Relaxed structures from a DFT study of antisite disorder in NiAl (Pm-3m); long-range order parameter 0.51, where 1 is ordered and 0 random

They can include metastable forms, forms that only their symmetry keeps from distorting, and reference structures, such as a clean host or a free molecule. Many lattices were held, and may come from another functional. Learned potentials proposed many of the starting structures, and made any amorphous part.

A periodic cell (106 Al and 106 Ni atoms), relaxed in PBEsol with the lattice free:
212
Lattice="-0.0403 -11.9431 5.7752 2.8509 -5.9357 -11.4987 14.2421 3.0165 2.8475" pbc="T T T"
Al 4.164 -7.368 -10.061
Al 9.859 -4.547 -9.96
Ni 2.733 -5.797 -8.741
Ni 11.472 -5.814 -8.726
Ni 8.571 -6.051 -8.569
Ni 5.692 -5.796 -8.463
Ni 2.717 -8.738 -8.449
Ni 5.299 -8.858 -8.336
Al 12.949 -4.209 -7.336
Al 15.724 -4.192 -7.264
Ni 4.426 -13.554 -7.192
Al 4.145 -10.753 -7.189
Al 6.987 -10.13 -7.209
Al 12.762 -7.103 -7.182
Al 4.135 -6.981 -7.212
Al 10.144 -4.545 -7.216
Ni 4.137 -4.398 -7.242
Ni 6.934 -7.531 -7.101
Ni 7.147 -4.228 -7.113
Ni 10.203 -7.137 -6.926
Al 8.259 -5.924 -5.975
Al 2.645 -8.938 -5.912
Al 11.585 -8.911 -5.888
Al 8.634 -8.572 -5.908
Ni 2.853 -15.031 -5.812
Ni 2.716 -12.127 -5.814
Al 8.404 -11.947 -5.753
Ni 13.978 -9.108 -5.805
Ni 5.691 -5.809 -5.75
Ni 5.41 -3.141 -5.757
Ni 14.26 -2.863 -5.758
Ni 2.821 -17.695 -5.69
Ni 5.68 -15.294 -5.699
Ni 10.868 -12.009 -5.673
Ni 5.94 -11.873 -5.695
Al 5.434 -8.654 -5.705
Ni 11.341 -2.996 -5.657
Al 8.704 -2.868 -5.747
Al 14.442 -5.78 -5.637
Ni 11.75 -5.679 -5.553
Ni 2.778 -5.64 -5.615
Ni 2.826 -3.04 -5.636
Al 4.256 -13.554 -4.661
Al 12.824 -10.898 -4.572
Al 15.786 -10.501 -4.642
Al 4.11 -10.635 -4.454
Al 7.064 -13.79 -4.436
Ni 15.581 -7.59 -4.368
Al 12.818 -1.388 -4.435
Al 15.736 -1.297 -4.369
Al 10.008 -13.684 -4.296
Ni 12.594 -13.328 -4.3
Al 7.108 -10.204 -4.276
Al 9.836 -10.246 -4.269
Al 10.166 -7.134 -4.336
Al 6.885 -4.235 -4.284
Al 15.696 -3.989 -4.252
Al 4.214 -16.405 -4.161
Al 13.116 -7.397 -4.163
Al 4.19 -6.894 -4.188
Al 1.4 -4.307 -4.171
Al 12.896 -4.151 -4.194
Al 10.102 -4.417 -4.065
Ni 4.217 -4.325 -4.081
Al 6.931 -7.215 -3.952
Al 7.062 -16.387 -3.929
Ni 14.528 -12.098 -3.339
Ni 8.671 -2.708 -3.296
Ni 2.804 -8.87 -3.239
Ni 5.432 -8.918 -3.188
Ni 14.387 -14.658 -3.105
Ni 11.407 -15.114 -3.046
Ni 2.856 -12.148 -3.013
Al 5.651 -12.11 -2.95
Ni 11.073 -11.745 -3.027
Ni 14.096 -9.289 -2.954
Ni 11.692 -5.812 -2.953
Ni 2.737 -2.698 -3.034
Ni 2.767 -14.816 -2.927
Ni 5.471 -14.757 -2.879
Ni 8.697 -8.602 -2.871
Ni 8.456 -5.828 -2.866
Ni 11.448 -2.698 -2.92
Al 8.499 -12.159 -2.805
Ni 14.375 -5.645 -2.847
Ni 5.655 -2.757 -2.797
Ni 14.253 -2.744 -2.844
Ni 8.589 -14.712 -2.672
Al 11.621 -9.08 -2.719
Ni 2.737 -5.826 -2.673
Ni 5.708 -5.599 -2.656
Al 13.013 -11.193 -1.83
Al 1.345 -10.506 -1.771
Al 4.079 -10.399 -1.758
Al 15.503 -7.633 -1.671
Al 10.165 -7.06 -1.659
Al 7.464 -3.884 -1.683
Ni 12.851 -13.533 -1.589
Al 15.659 -10.593 -1.622
Al 7.145 -10.196 -1.647
Al 4.271 -7.487 -1.558
Ni 10.041 -4.29 -1.564
Al 10.412 -13.51 -1.536
Al 15.487 -13.279 -1.47
Al 1.563 -7.515 -1.463
Ni 4.072 -4.092 -1.531
Al 12.859 -7.106 -1.371
Al 12.72 -4.269 -1.355
Al 1.554 -4.059 -1.396
Al 15.609 -4.108 -1.377
Al 9.828 -1.769 -1.353
Ni 4.04 -1.449 -1.442
Al 9.996 -10.521 -1.254
Ni 6.873 -7.527 -1.255
Al 12.868 -1.568 -1.298
Al 6.796 -13.678 -1.207
Al 4.087 -13.529 -1.245
Ni 1.378 -1.568 -1.213
Ni 7.262 -1.473 -1.082
Ni 8.466 -12.162 -0.365
Ni 5.647 -11.66 -0.38
Ni 2.782 -11.741 -0.257
Al 5.552 -5.565 -0.317
Al 13.841 -9.243 -0.187
Al 8.619 -5.658 -0.193
Al 5.511 -2.816 -0.195
Ni 11.502 -11.944 -0.149
Al 8.693 -8.648 -0.121
Ni 11.245 -8.62 -0.07
Ni 2.967 -5.757 -0.076
Ni 14.353 -5.764 -0.077
Ni 14.11 0.126 -0.052
Al 11.381 0.238 -0.142
Al 5.465 -0.179 0.013
Ni 8.845 0.192 -0.037
Al 5.583 -9.197 0.133
Ni 11.297 -5.785 0.052
Ni 14.171 -11.73 0.161
Al 2.725 -9.23 0.177
Ni 2.893 -0.032 0.21
Ni 8.686 -3.088 0.291
Ni 11.33 -3.052 0.331
Ni 14.263 -2.879 0.312
Ni 2.879 -2.826 0.286
Ni 6.913 -13.491 1.248
Ni 1.327 -13.391 1.228
Al 6.855 -7.25 1.188
Ni 4.247 -13.397 1.342
Ni 9.746 -10.425 1.279
Ni 1.68 -7.427 1.294
Al 10.023 -12.98 1.415
Al 7.181 -11.057 1.412
Al 1.271 -10.924 1.44
Al 4.049 -7.417 1.441
Al 12.771 -7.244 1.387
Al 12.314 -10.483 1.53
Al 12.84 -4.542 1.52
Al 7.289 -1.454 1.521
Al 10.047 -1.363 1.547
Al 12.803 -1.413 1.515
Al 4.266 -11.055 1.572
Al 15.641 -10.47 1.568
Al 1.527 -4.432 1.637
Al 4.185 -4.268 1.603
Al 7.19 -4.329 1.628
Ni 10.42 1.348 1.62
Al 13.007 1.462 1.644
Al 10.063 -7.129 1.708
Ni 9.72 -4.704 1.72
Al 4.074 -1.537 1.923
Ni 14.11 -8.853 2.459
Ni 2.828 -9.296 2.634
Al 8.323 -8.898 2.555
Ni 5.695 -9.174 2.668
Ni 0.265 -6.233 2.791
Ni 14.451 -6.029 2.783
Ni 2.583 -12.169 2.929
Ni 14.123 -12.013 2.851
Ni 11.481 -8.694 2.932
Ni 8.076 -6.31 2.943
Ni 8.543 -12.102 3.05
Ni 3.029 -5.913 2.99
Ni 11.511 -5.911 3.037
Al 14.454 -2.998 2.971
Ni 8.626 -2.807 3.028
Ni 5.756 -12.233 3.089
Al 5.558 -6.065 3.057
Ni 5.872 -2.852 3.051
Ni 14.199 -0.238 3.128
Ni 11.42 -12.064 3.198
Al 11.045 -3.391 3.192
Ni 11.673 -0.08 3.242
Al 9.98 -10.338 3.843
Al 13.052 -10.268 4.102
Al 4.08 -10.702 4.155
Al 1.349 -10.527 4.244
Al 7.244 -4.47 4.235
Ni 12.935 -4.379 4.224
Al 7.087 -10.693 4.31
Al 3.989 -7.876 4.279
Al 12.998 -7.345 4.264
Ni 9.625 -7.708 4.353
Ni 9.65 -4.928 4.387
Al 7.002 -7.869 4.494
Al 12.875 -1.749 4.645
Ni 11.462 -6.112 5.538
Ni 14.547 -5.886 5.459
Ni 5.512 -9.428 5.675
Ni 14.243 -9.213 5.841
Al 11.4 -8.673 5.907
Al 8.899 -9.319 6.017
Ni 13.133 -7.398 6.836

A periodic cell (106 Al and 106 Ni atoms), relaxed in PBEsol with the lattice free:
212
Lattice="-2.9404 6.1281 -11.0425 3.0137 -12.1998 -5.5108 -14.4741 -2.913 0.0189" pbc="T T T"
Al -1.488 -4.542 -15.356
Ni -9.773 -7.623 -15.216
Ni -4.256 -4.425 -15.242
Al -7.372 -7.488 -15.078
Al -6.651 -4.455 -15.068
Al -3.96 -7.62 -14.871
Al -13.317 -7.426 -14.946
Ni -5.631 -6.28 -13.869
Al -8.788 -9.414 -13.769
Ni -11.653 -8.728 -13.808
Al -11.113 -6.213 -13.828
Ni -2.662 -5.92 -13.771
Ni -14.541 -5.664 -13.755
Al -8.628 -3.129 -13.817
Ni -2.688 -2.934 -13.766
Al -11.808 -2.46 -13.809
Ni -14.25 -2.739 -13.713
Ni -8.593 -5.678 -13.622
Ni -5.957 -2.757 -13.615
Ni 0.206 -6.239 -13.536
Al -4.368 -4.549 -12.719
Al -1.243 -4.495 -12.58
Al -4.087 1.461 -12.583
Ni -16.121 -1.455 -12.479
Al -1.495 -1.087 -12.48
Al -12.716 -10.668 -12.37
Al -7.168 -7.416 -12.443
Al -10.309 -4.284 -12.351
Al -4.308 -1.527 -12.422
Al -7.352 -1.264 -12.427
Ni -10.325 -10.44 -12.34
Ni -1.422 -7.711 -12.286
Al -13.087 -7.194 -12.271
Al -13.053 -4.405 -12.306
Ni -13.055 -1.182 -12.281
Al -10.122 -1.235 -12.344
Al -3.925 -7.365 -12.242
Al -9.972 1.323 -12.235
Ni -7.344 1.611 -12.219
Al -10.189 -7.979 -12.067
Al -7.047 -4.388 -12.109
Al -5.738 3.154 -11.285
Ni -8.346 -9.143 -11.168
Ni -8.82 -2.809 -11.171
Ni -11.329 -6.018 -11.083
Ni -5.665 -6.012 -11.051
Ni -14.76 -5.621 -11.094
Ni -14.768 -0.035 -11.086
Ni -11.336 2.945 -11.087
Ni -3.053 3.175 -11.067
Ni -3.012 -9.33 -11.038
Al -5.658 -8.889 -10.952
Al 0.058 -6.267 -11.002
Ni -2.591 -5.731 -11.023
Al -2.848 -3.164 -10.982
Ni -14.385 -2.825 -10.997
Ni -11.662 -2.794 -11.043
Al -5.791 0.2 -11.027
Ni 0.252 -9.124 -10.921
Ni -12.024 -8.904 -10.927
Al -8.743 -6.041 -10.947
Ni -5.357 -3.209 -10.88
Ni -11.546 0.244 -10.862
Ni -3.149 0.151 -10.904
Al -8.697 3.185 -10.935
Ni -8.517 -0.138 -10.751
Al -14.402 3.346 -10.836
Ni -2.863 5.93 -10.73
Al -7.051 -10.799 -9.87
Al -10.237 -10.113 -9.917
Al -1.611 -7.796 -9.779
Ni -7.249 -7.511 -9.757
Ni -4.121 -7.468 -9.76
Ni -13.197 -7.129 -9.787
Ni -13.341 1.612 -9.75
Al -4.135 -10.851 -9.667
Ni -9.977 -7.696 -9.667
Al -10.245 -4.283 -9.682
Al -1.55 -1.175 -9.672
Al -1.522 1.524 -9.652
Al -12.954 -4.481 -9.576
Ni -7.553 -4.321 -9.554
Al -7.109 -1.84 -9.632
Al -13.076 -1.276 -9.647
Al -10.302 -1.328 -9.61
Al -1.13 -4.458 -9.548
Al -4.31 -1.434 -9.528
Al -15.863 1.506 -9.522
Al -7.314 1.545 -9.481
Al -4.286 1.731 -9.473
Al -12.861 -10.712 -9.377
Al -4.226 -4.921 -9.398
Al -9.98 1.329 -9.358
Al -4.288 4.542 -9.33
Ni -5.58 -9.341 -8.473
Ni -11.865 -8.659 -8.473
Ni -0.228 -2.612 -8.46
Al -8.954 -11.977 -8.352
Ni 0.126 -6.147 -8.387
Ni -11.351 -6.034 -8.408
Ni -8.736 3.284 -8.35
Ni -11.379 -12.244 -8.257
Ni 0.299 -9.45 -8.28
Ni -8.579 -9.34 -8.315
Ni -2.849 -9.257 -8.313
Al -8.757 -6.112 -8.317
Ni -2.422 -6.066 -8.258
Ni -6.045 -5.897 -8.284
Ni -5.502 -3.137 -8.294
Ni -2.852 -3.028 -8.344
Ni -5.762 0.098 -8.267
Ni -14.404 -2.878 -8.248
Ni -11.533 -2.877 -8.217
Ni -8.507 -0.349 -8.185
Ni -14.521 -0.034 -8.211
Ni -2.98 0.168 -8.158
Ni -11.927 0.337 -8.236
Ni -5.924 2.915 -8.104
Ni -2.766 3.009 -8.078
Al -9.02 -2.84 -7.965
Al -7.031 -7.787 -7.388
Al -4.284 -7.446 -7.447
Ni -13.363 -7.033 -7.332
Al -7.037 -10.659 -7.122
Al -10.506 -10.22 -7.123
Al -1.052 -7.833 -7.13
Ni -12.911 -4.559 -7.015
Al -7.169 -4.287 -6.985
Al -10.351 -13.869 -6.875
Al -4.178 -10.702 -6.905
Ni -12.891 -10.627 -6.935
Ni -10.142 -7.623 -6.935
Al -1.272 -4.303 -6.941
Ni -13.044 -1.354 -6.855
Al -1.469 -1.413 -6.91
Al -10.487 -0.92 -6.862
Al -7.413 1.405 -6.882
Ni -9.923 1.532 -6.88
Ni 1.692 -10.843 -6.835
Al -1.263 -10.51 -6.786
Ni -4.166 -4.713 -6.833
Al -6.963 -1.581 -6.838
Al -4.276 -1.609 -6.847
Al -4.337 1.702 -6.786
Al -1.277 1.448 -6.678
Al -10.348 -4.806 -6.501
Al -12.165 -8.567 -6.105
Ni -8.3 -6.297 -5.895
Al -2.648 -6.252 -5.799
Ni -3.106 -8.789 -5.726
Al -5.814 -6.052 -5.659
Ni -11.448 -2.815 -5.714
Ni -11.264 -12.029 -5.552
Ni 0.286 -9.167 -5.644
Al -8.598 -8.802 -5.6
Ni -12.012 -6.266 -5.562
Ni -0.086 -6.119 -5.619
Ni -14.261 -3.181 -5.643
Ni -8.758 -2.895 -5.552
Ni -3.033 0.041 -5.572
Al -2.4 -12.359 -5.456
Al -8.697 -12.015 -5.468
Al -5.663 -9.044 -5.497
Ni -2.759 -2.923 -5.473
Ni -8.554 -0.231 -5.528
Ni -5.683 0.029 -5.531
Ni 0.072 -12.363 -5.424
Ni -5.645 -3.175 -5.35
Ni 0.002 -2.878 -5.365
Ni -11.904 0.292 -5.381
Ni -14.481 0.158 -5.338
Al -5.967 -11.703 -4.961
Al 1.524 -7.587 -4.323
Al -10.189 -6.953 -4.336
Al -7.559 -4.653 -4.327
Al -12.572 -4.349 -4.297
Al -13.16 -1.568 -4.348
Al -1.341 -8.024 -4.226
Al -3.99 -4.567 -4.213
Al -1.339 -4.582 -4.206
Al -7.116 -1.516 -4.164
Al -10.24 -1.431 -4.177
Al -1.539 -1.212 -4.202
Ni -1.335 1.319 -4.15
Al -10.211 -10.42 -4.105
Ni -6.944 -7.641 -4.063
Al -4.295 1.556 -4.115
Ni -7.611 -10.27 -3.96
Al -4.223 -7.423 -4.031
Ni -10.148 -4.475 -4.047
Al -4.253 -1.453 -4.039
Al -13.088 -7.674 -3.896
Ni -0.149 -6.371 -2.987
Ni -5.737 -5.752 -3.01
Ni -14.212 -3.217 -2.961
Al -5.669 -3.247 -2.776
Al 0.088 -2.814 -2.826
Ni -8.586 -0.009 -2.842
Ni -2.795 -6.075 -2.662
Ni -11.753 -6.038 -2.704
Ni -8.57 -6.017 -2.682
Ni -2.567 -3.026 -2.741
Ni -3.036 0.109 -2.67
Al -8.787 -3.159 -2.637
Ni -5.731 0.077 -2.631
Ni -11.445 -2.823 -2.462
Ni -4.394 -1.713 -1.463
Al -7.239 -1.385 -1.386
Al -1.374 -1.098 -1.405
Al -9.973 -1.271 -1.288
Al -10.213 -4.817 -1.247
Al -12.942 -4.406 -1.241

A periodic cell (106 Al and 106 Ni atoms), relaxed in PBEsol with the lattice free:
212
Lattice="0.0441 -6.2715 12.4448 -8.0335 8.7763 5.8745 -10.6463 -8.7764 -2.8405" pbc="T T T"
Ni -9.666 -7.832 -0.836
Al -12.101 -7.559 -0.832
Ni -5.5 -3.122 -0.219
Ni -13.486 -5.717 0.037
Ni -10.681 -5.776 0.092
Ni -8.008 -5.776 0.103
Al -10.699 -3.309 0.123
Ni -8.11 -3.215 0.162
Ni -11.089 -9.185 0.622
Ni -9.35 -1.413 1.319
Al -4.069 -3.963 1.398
Al -6.546 -1.805 1.45
Ni -4.001 -1.389 1.422
Al -1.476 -1.475 1.539
Al -9.217 -7.45 1.588
Al -11.857 -1.424 1.648
Al -6.674 0.954 1.598
Ni -6.729 -4.422 1.708
Al -4.111 1.148 1.718
Al -12.003 -7.176 1.779
Ni -11.97 -4.54 1.823
Al -9.283 -4.598 1.861
Al -14.443 -4.375 1.888
Al -10.02 -10.011 2.598
Al -5.505 3.266 2.666
Ni -5.065 -5.558 2.873
Ni -15.956 -2.646 2.907
Ni -13.269 -2.677 3.013
Ni -10.526 -2.827 3.108
Ni -2.696 -3.148 3.228
Ni -5.307 -2.975 3.182
Ni -7.945 -2.938 3.201
Ni -16.062 -0.049 3.157
Ni -8.118 -6.102 3.271
Al -8.075 -0.612 3.291
Ni -5.472 -0.365 3.335
Ni -7.872 -8.996 3.353
Ni -10.682 -6.075 3.383
Ni -10.562 -0.195 3.381
Ni -13.428 -0.105 3.4
Ni -13.415 -6.186 3.482
Al -2.957 -0.707 3.539
Al -6.245 -7.141 4.138
Ni -14.063 2.195 4.163
Al -12.042 -4.281 4.324
Al -6.705 1.543 4.316
Al -9.367 1.672 4.363
Ni -14.658 -4.18 4.491
Al -4.052 1.555 4.46
Al -12.141 4.222 4.459
Al -9.345 4.468 4.503
Al -9.421 -7.727 4.623
Ni -6.637 -4.574 4.577
Al -9.309 -4.454 4.604
Al -17.478 -1.522 4.585
Al -11.944 1.463 4.659
Al -6.67 4.477 4.699
Al -12.064 -10.485 4.769
Al -12.017 -7.76 4.772
Al -14.676 -1.719 4.751
Al -11.983 -1.589 4.751
Al -4.181 -4.557 4.896
Al -6.538 -2.05 5.079
Ni -4.155 -1.977 5.058
Al -9.402 -1.883 5.088
Ni -1.584 -1.907 5.107
Al -9.085 -10.409 5.156
Al -15.399 0.785 5.381
Ni -10.703 5.972 5.683
Ni -8.065 6.179 5.706
Ni -7.429 -8.546 5.844
Ni -2.834 0.009 5.937
Ni -10.774 -6.038 5.995
Al -7.876 -6.009 6.029
Al -13.457 -5.664 5.953
Ni -13.246 0.012 6.031
Ni -10.457 0.213 6.004
Ni -5.481 0.219 5.958
Al -8 0.053 6.172
Ni -10.593 2.99 6.201
Al -16.119 -3.32 6.277
Ni -13.225 -3.219 6.348
Ni -13.292 2.914 6.263
Ni -10.527 -11.873 6.392
Ni -10.833 -9.226 6.417
Ni -5.401 -6.242 6.367
Ni -10.67 -3.423 6.374
Al -8.147 2.683 6.405
Ni -13.436 -9.255 6.472
Ni -8.054 -3.459 6.503
Ni -0.002 -3.278 6.509
Al -5.319 2.823 6.473
Ni -2.834 -3.425 6.612
Ni -5.484 -3.546 6.674
Ni -16.568 -0.934 6.675
Ni -6.791 4.559 7.214
Al -9.234 4.822 7.32
Al -4.173 -1.538 7.387
Al -11.76 -1.365 7.37
Al -9.364 -7.688 7.481
Ni -9.269 -1.464 7.487
Ni -6.717 -1.486 7.515
Al -14.486 -1.426 7.614
Ni -14.654 1.333 7.631
Al -6.677 -10.276 7.677
Al -12.053 -7.559 7.686
Al -14.842 -7.445 7.747
Al -12.019 1.278 7.705
Al -3.999 0.993 7.837
Al -6.595 -7.685 7.909
Al -11.825 -4.917 7.883
Al -3.955 -7.617 8.007
Ni -9.299 -5.054 7.957
Al -4.068 -4.913 8.014
Ni -9.206 1.258 8.048
Al -12.024 -10.806 8.066
Al -6.857 -4.882 8.102
Al -1.339 -4.682 8.1
Al -6.54 1.015 8.075
Al -9.239 -10.787 8.178
Al -14.584 -4.602 8.158
Ni -12.95 -2.944 8.845
Al -10.62 3.14 8.785
Al -10.445 -2.894 8.88
Ni -16.163 -2.769 8.852
Al -7.781 3.169 8.937
Ni -5.248 2.992 8.98
Ni -13.348 -8.974 9.111
Ni -10.614 -9.039 9.068
Al -5.522 -2.899 9.07
Ni -2.888 -3.057 9.175
Ni -13.127 -0.338 9.218
Ni -8.079 -8.97 9.26
Ni -8 -2.973 9.259
Ni -7.97 5.73 9.341
Ni -5.365 -9.207 9.427
Al -8.084 -0.523 9.38
Ni -10.623 -0.374 9.426
Ni -13.374 -6.366 9.457
Ni -5.458 -6.359 9.54
Ni -5.393 -0.532 9.512
Al -8.349 -6.561 9.607
Ni -10.74 -6.383 9.573
Ni -2.759 -6.269 9.575
Ni -15.953 -6.336 9.676
Al -10.769 -12.373 9.992
Ni -8.402 -12.658 10.109
Ni -11.806 1.682 10.286
Al -12.09 -4.579 10.512
Ni -14.567 -4.377 10.536
Al -14.51 -1.927 10.521
Ni -6.719 1.502 10.482
Al -9.344 -4.471 10.622
Al -9.321 1.542 10.596
Al -6.921 -10.683 10.71
Ni -9.364 -10.528 10.729
Ni -1.289 -4.596 10.745
Ni -12.024 -10.494 10.76
Al -11.953 -8.038 10.8
Al -6.651 -4.687 10.841
Al -3.976 -4.556 10.774
Al -17.112 -4.412 10.754
Al -4.11 -7.849 10.913
Ni -11.968 -2.061 10.919
Al -9.417 4.375 10.877
Al -14.555 -7.872 11.011
Al -4.022 -1.915 11.01
Al -6.598 3.969 11.012
Ni -9.417 -8.047 11.149
Al -6.84 -7.885 11.144
Al -6.704 -1.875 11.218
Al -9.567 -1.83 11.162
Al -12.994 0.067 11.598
Ni -8.02 0.029 11.934
Al -10.609 -6.245 12.123
Ni -5.309 -0.137 12.105
Ni -10.635 0.141 12.063
Ni -5.282 -6.181 12.22
Al -2.594 -6.139 12.246
Ni -8.13 -6.004 12.173
Al -15.598 -5.809 12.184
Ni -13.111 -6.238 12.266
Ni -10.689 2.708 12.299
Al -13.366 -3.551 12.448
Ni -7.968 2.671 12.436
Ni -0.113 -6.216 12.455
Ni -15.848 -3.336 12.515
Ni -10.642 -3.687 12.594
Ni -5.36 -3.557 12.648
Ni -13.182 -9.214 12.666
Ni -2.663 -3.692 12.705
Al -8.013 -3.496 12.841
Al -11.818 -1.494 13.333
Al -3.825 -1.684 13.629
Ni -6.661 -1.608 13.62
Al -9.051 -1.278 13.691
Al -6.661 0.877 13.814
Al -9.345 1.301 13.82
Al -17.203 -7.539 13.867
Al -14.499 -7.543 13.948
Al -17.445 -4.743 13.922
Al -9.343 -5.241 14.169
Al -12.07 -5.09 14.266
Al -14.762 -4.61 14.453
Ni -13.007 -2.902 14.776
Al -10.519 -3.029 14.968
Ni -7.732 2.669 15.08
Ni -7.966 -3.183 15.305
Ni -10.674 -0.48 15.33
Ni -5.18 -0.569 15.494
Ni -7.813 -0.466 15.524
Al -9.212 1.158 16.549
